Relaxed structures: Pnma BaH2(001) on F-43m AlSb(110)

5 cells of BaH2(001) on 5 of AlSb(110), with [1-10] along [1-1-2]; the film is strained by +1.2% and −4.6% in the plane and +1.0% along its normal. The learned potential PET-MAD placed the film on the substrate, for up to three pairs of terminations. DFT then relaxed up to 6 Å on each side of the interface, with the rest of the substrate held and the rest of the film rigid, and the same atoms of each slab alone.

The interface (55 Al, 50 Ba, 100 H and 55 Sb atoms), relaxed in r2SCAN+rVV10:
260
Lattice="4.3594 6.1652 0 -13.0783 12.3304 0 0 0 56" pbc="T T F"
Sb -6.543 7.9 6.595
Sb -2.184 7.9 6.595
Sb 2.176 7.9 6.595
Sb -10.903 14.065 6.595
Sb -6.543 14.065 6.595
Al -0.007 0.486 7.405
Al -4.366 6.652 7.405
Al -0.007 6.652 7.405
Al -8.726 12.817 7.405
Al -4.366 12.817 7.405
Al -2.177 3.056 8.923
Al -6.537 9.221 8.923
Al -2.177 9.221 8.923
Al -10.896 15.386 8.923
Al -6.537 15.386 8.923
Sb -4.357 4.606 9.061
Sb 0.002 4.606 9.061
Sb -8.717 10.772 9.061
Sb -4.357 10.772 9.061
Sb -8.717 16.937 9.061
Al -0.001 0.02 11.221
Al -4.36 6.186 11.221
Al -0.001 6.186 11.221
Sb -6.538 7.736 11.175
Sb -2.178 7.736 11.175
Sb 2.181 7.736 11.175
Al -8.72 12.351 11.221
Al -4.36 12.351 11.221
Sb -10.897 13.901 11.175
Sb -6.538 13.901 11.175
Al -2.18 3.083 13.378
Al 2.18 3.083 13.378
Sb -4.359 4.624 13.378
Sb 0 4.624 13.378
Al -6.539 9.248 13.378
Al -2.18 9.248 13.378
Sb -8.719 10.789 13.378
Sb -4.359 10.789 13.378
Al -6.539 15.413 13.378
Sb -8.719 16.954 13.378
Al 0 0 15.558
Al -4.359 6.165 15.558
Al 0 6.165 15.558
Sb -6.539 7.707 15.558
Sb -2.18 7.707 15.558
Sb 2.18 7.707 15.558
Al -8.719 12.33 15.558
Al -4.359 12.33 15.558
Sb -10.899 13.872 15.558
Sb -6.539 13.872 15.558
Al -2.18 3.083 17.737
Al 2.18 3.083 17.737
Sb -4.359 4.624 17.737
Sb 0 4.624 17.737
Al -6.539 9.248 17.737
Al -2.18 9.248 17.737
Sb -8.719 10.789 17.737
Sb -4.359 10.789 17.737
Al -6.539 15.413 17.737
Sb -8.719 16.954 17.737
Al 0 0 19.917
Al -4.359 6.165 19.917
Al 0 6.165 19.917
Sb -6.539 7.707 19.917
Sb -2.18 7.707 19.917
Sb 2.18 7.707 19.917
Al -8.719 12.33 19.917
Al -4.359 12.33 19.917
Sb -10.899 13.872 19.917
Sb -6.539 13.872 19.917
Al -2.18 3.083 22.097
Al 2.18 3.083 22.097
Sb -4.359 4.624 22.097
Sb 0 4.624 22.097
Al -6.539 9.248 22.097
Al -2.18 9.248 22.097
Sb -8.719 10.789 22.097
Sb -4.359 10.789 22.097
Al -6.539 15.413 22.097
Sb -8.719 16.954 22.097
Al 0.013 0.02 24.256
Al -4.335 6.155 24.275
Al -0.021 6.168 24.27
Sb -6.521 7.701 24.269
Sb -2.183 7.736 24.297
Sb 2.177 7.697 24.281
Al -8.703 12.34 24.263
Al -4.36 12.343 24.257
Sb -10.882 13.894 24.273
Sb -6.531 13.895 24.29
Al 2.168 3.156 26.411
Sb -4.331 4.601 26.437
Sb -0.048 4.629 26.442
Al -6.525 9.244 26.442
Sb -8.698 10.793 26.43
Sb -4.345 10.779 26.437
Sb -8.668 16.946 26.441
Al -2.183 3.02 26.5
Al -2.154 9.227 26.531
Al -6.494 15.373 26.527
Al 0.051 0.401 28.221
Al -4.405 12.785 28.153
Al -0.099 6.31 28.515
Al -8.671 12.509 28.457
Al -4.268 6.181 28.571
Sb -6.452 7.797 28.677
Sb -10.846 14.118 28.664
Sb 2.18 7.784 28.8
Sb -2.245 7.915 28.823
Sb -6.535 14.121 28.888
H -4.404 5.164 29.873
H -8.814 11.653 29.871
H -0.159 5.535 29.961
Ba 1.85 4.628 31.345
Ba 0.069 8.584 31.43
Ba -8.002 9.541 31.388
Ba -6.316 5.977 31.626
H -4.172 13.3 31.625
H -8.783 18 31.657
H -5.578 10.562 31.829
Ba -9.597 13.514 31.793
H 1.322 2.349 31.988
H -2.047 3.368 31.983
H -3.981 6.925 32.018
H -7.28 14.452 32.118
H 1.274 6.769 32.732
H -0.464 10.525 32.941
H -8.409 11.598 32.93
H -6.478 8.111 32.964
H -9.765 15.686 33.033
Ba -0.63 1.651 33.253
Ba -5.901 12.686 33.315
Ba -2.399 5.409 33.358
Ba -4.164 9.03 33.382
Ba -7.488 16.523 33.485
H -1.437 7.965 33.711
H 0.269 4.311 33.831
H -9.319 9.132 33.938
H -3.198 11.556 33.965
H -10.952 12.855 34.023
H -2.857 3.049 34.913
H 3.329 5.471 34.945
H -8.088 14.137 34.928
H -4.563 6.697 34.955
H -6.27 10.345 34.982
Ba 0.713 6.602 35.416
Ba -10.696 15.237 35.424
Ba -7.228 7.818 35.457
Ba -1.086 10.293 35.484
Ba -8.876 11.531 35.522
H -0.048 1.929 35.782
H -1.707 5.67 35.815
H -3.473 9.315 35.837
H -5.278 13.005 35.818
H -6.906 16.76 35.924
H 0.978 4.507 36.948
H -0.766 8.206 36.948
H -8.613 9.439 36.948
H -2.51 11.905 36.948
H -10.357 13.138 36.948
Ba -1.41 3.541 37.312
Ba -3.154 7.24 37.312
Ba -4.898 10.939 37.312
Ba -12.745 12.172 37.312
Ba -6.642 14.638 37.312
H -4.043 4.673 37.848
H 2.06 7.139 37.848
H -5.787 8.372 37.848
H -7.531 12.071 37.848
H -9.275 15.771 37.848
H 0.749 2.211 38.901
H -0.994 5.91 38.901
H -2.738 9.609 38.901
H -10.585 10.842 38.901
H -4.482 13.308 38.901
Ba 1.642 4.773 39.438
Ba -6.205 6.006 39.438
Ba -0.102 8.472 39.438
Ba -7.949 9.705 39.438
Ba -9.692 13.404 39.438
H -2.074 3.272 39.8
H 4.03 5.738 39.8
H -3.817 6.971 39.8
H -5.561 10.671 39.8
H -7.305 14.37 39.8
H 1.331 6.869 40.901
H -6.516 8.102 40.901
H -0.413 10.568 40.901
H -8.26 11.802 40.901
H -10.004 15.501 40.901
Ba -0.64 1.669 41.265
Ba -2.384 5.368 41.265
Ba -4.127 9.068 41.265
Ba -5.871 12.767 41.265
Ba -7.615 16.466 41.265
H 0.254 4.234 41.804
H -1.49 7.933 41.804
H -9.337 9.166 41.804
H -3.234 11.632 41.804
H -11.081 12.865 41.804
H -2.797 2.998 42.852
H 3.306 5.465 42.852
H -4.541 6.698 42.852
H -6.285 10.397 42.852
H -8.028 14.096 42.852
Ba 0.668 6.602 43.392
Ba -7.179 7.835 43.392
Ba -1.076 10.301 43.392
Ba -8.923 11.534 43.392
Ba -10.666 15.233 43.392
H 0.022 1.937 43.755
H -1.722 5.636 43.755
H -3.466 9.335 43.755
H -5.209 13.034 43.755
H -6.953 16.734 43.755
H 0.982 4.5 44.841
H -0.762 8.199 44.841
H -8.609 9.432 44.841
H -2.506 11.898 44.841
H -10.352 13.131 44.841
Ba -1.412 3.534 45.206
Ba -3.156 7.233 45.206
Ba -4.9 10.932 45.206
Ba -12.747 12.165 45.206
Ba -6.644 14.631 45.206
H -4.037 4.65 45.726
H 2.066 7.116 45.726
H -5.781 8.349 45.726
H -7.525 12.048 45.726
H -9.268 15.747 45.726
H 0.71 2.187 46.777
H -1.034 5.886 46.777
H -2.778 9.585 46.777
H -10.625 10.819 46.777
H -4.521 13.285 46.777
Ba 1.635 4.768 47.364
Ba -6.212 6.001 47.364
Ba -0.109 8.467 47.364
Ba -7.956 9.7 47.364
Ba -9.7 13.399 47.364
H -2.091 3.247 47.688
H 4.012 5.713 47.688
H -3.835 6.946 47.688
H -5.579 10.646 47.688
H -7.323 14.345 47.688
H -4.659 4.445 48.841
H 1.445 6.911 48.841
H -6.402 8.144 48.841
H -8.146 11.843 48.841
H -9.89 15.542 48.841
Ba -0.543 1.683 49.087
Ba -2.287 5.383 49.087
Ba -4.03 9.082 49.087
Ba -5.774 12.781 49.087
Ba -7.518 16.48 49.087
H -0.09 4.13 49.315
H -1.834 7.829 49.315
H -3.577 11.528 49.315
H -11.425 12.761 49.315
H -5.321 15.227 49.315

The strained slab of Pnma BaH2(001) alone (50 Ba and 100 H atoms), relaxed in r2SCAN+rVV10:
150
Lattice="4.3594 6.1652 0 -13.0783 12.3304 0 0 0 32" pbc="T T F"
H 1.064 2.452 7.001
H -0.678 6.141 6.999
H -2.427 9.846 6.999
H -10.27 11.076 6.999
H -4.167 13.544 7
Ba 1.541 4.908 7.302
Ba -6.312 6.138 7.302
Ba -0.215 8.601 7.3
Ba -8.056 9.837 7.301
Ba -9.804 13.535 7.301
H -2.186 3.363 7.453
H 3.931 5.837 7.455
H -3.92 7.066 7.453
H -5.666 10.765 7.454
H -7.414 14.464 7.452
H -4.777 4.577 8.674
H 1.325 7.046 8.674
H -6.52 8.278 8.674
H -8.265 11.977 8.674
H -10.006 15.677 8.674
Ba -0.631 1.826 8.97
Ba -2.374 5.519 8.969
Ba -4.118 9.221 8.97
Ba -5.863 12.92 8.969
Ba -7.604 16.619 8.97
H 0.277 4.404 9.587
H -1.469 8.101 9.588
H -9.315 9.335 9.588
H -3.212 11.801 9.588
H -11.059 13.036 9.589
H -2.818 3.175 10.588
H 3.285 5.642 10.585
H -4.563 6.874 10.586
H -6.306 10.574 10.586
H -8.049 14.273 10.587
Ba 0.669 6.765 11.153
Ba -7.178 7.998 11.153
Ba -1.074 10.464 11.153
Ba -8.921 11.697 11.154
Ba -10.665 15.396 11.153
H 0.005 2.096 11.482
H -1.74 5.793 11.481
H -3.483 9.494 11.482
H -11.33 10.727 11.483
H -5.227 13.192 11.482
H 0.977 4.662 12.595
H -0.767 8.362 12.595
H -8.614 9.595 12.595
H -2.511 12.061 12.595
H -10.358 13.294 12.595
Ba -1.411 3.697 12.959
Ba -3.155 7.396 12.959
Ba -4.899 11.095 12.959
Ba -12.746 12.328 12.959
Ba -6.643 14.794 12.959
H -4.044 4.829 13.495
H 2.059 7.295 13.495
H -5.788 8.528 13.495
H -7.532 12.227 13.495
H -9.276 15.926 13.495
H 0.748 2.366 14.547
H -0.996 6.066 14.547
H -2.739 9.765 14.547
H -10.586 10.998 14.547
H -4.483 13.464 14.547
Ba 1.641 4.929 15.085
Ba -6.206 6.162 15.085
Ba -0.103 8.628 15.085
Ba -7.95 9.861 15.085
Ba -9.694 13.56 15.085
H -2.075 3.428 15.447
H 4.028 5.894 15.447
H -3.819 7.127 15.447
H -5.562 10.826 15.447
H -7.306 14.525 15.447
H -4.774 4.559 16.547
H 1.33 7.025 16.547
H -6.517 8.258 16.547
H -8.261 11.957 16.547
H -10.005 15.656 16.547
Ba -0.641 1.825 16.912
Ba -2.385 5.524 16.912
Ba -4.128 9.223 16.912
Ba -5.872 12.922 16.912
Ba -7.616 16.622 16.912
H 0.253 4.39 17.451
H -1.491 8.089 17.451
H -9.338 9.322 17.451
H -3.235 11.788 17.451
H -11.082 13.021 17.451
H -2.798 3.154 18.499
H 3.305 5.62 18.499
H -4.542 6.853 18.499
H -6.286 10.553 18.499
H -8.03 14.252 18.499
Ba 0.667 6.758 19.039
Ba -7.18 7.99 19.039
Ba -1.077 10.457 19.039
Ba -8.924 11.69 19.039
Ba -10.668 15.389 19.039
H 0.021 2.093 19.402
H -1.723 5.792 19.402
H -3.467 9.491 19.402
H -11.314 10.724 19.402
H -5.211 13.19 19.402
H 0.981 4.656 20.487
H -0.763 8.355 20.487
H -8.61 9.588 20.487
H -2.507 12.054 20.487
H -10.354 13.287 20.487
Ba -1.413 3.689 20.853
Ba -3.157 7.389 20.853
Ba -4.901 11.088 20.853
Ba -12.748 12.321 20.853
Ba -6.645 14.787 20.853
H -4.038 4.806 21.373
H 2.065 7.272 21.373
H -5.782 8.505 21.373
H -7.526 12.204 21.373
H -9.269 15.903 21.373
H 0.709 2.343 22.424
H -1.035 6.042 22.424
H -2.779 9.741 22.424
H -10.626 10.974 22.424
H -4.523 13.44 22.424
Ba 1.634 4.924 23.011
Ba -6.213 6.157 23.011
Ba -0.11 8.623 23.011
Ba -7.957 9.856 23.011
Ba -9.701 13.555 23.011
H -2.092 3.403 23.335
H 4.011 5.869 23.335
H -3.836 7.102 23.335
H -5.58 10.801 23.335
H -7.324 14.5 23.335
H -4.66 4.601 24.488
H 1.444 7.067 24.488
H -6.403 8.3 24.488
H -8.147 11.999 24.488
H -9.891 15.698 24.488
Ba -0.544 1.839 24.734
Ba -2.288 5.538 24.734
Ba -4.032 9.238 24.734
Ba -5.775 12.937 24.734
Ba -7.519 16.636 24.734
H -0.091 4.286 24.961
H -1.835 7.985 24.961
H -9.682 9.218 24.961
H -3.579 11.684 24.961
H -11.426 12.917 24.961
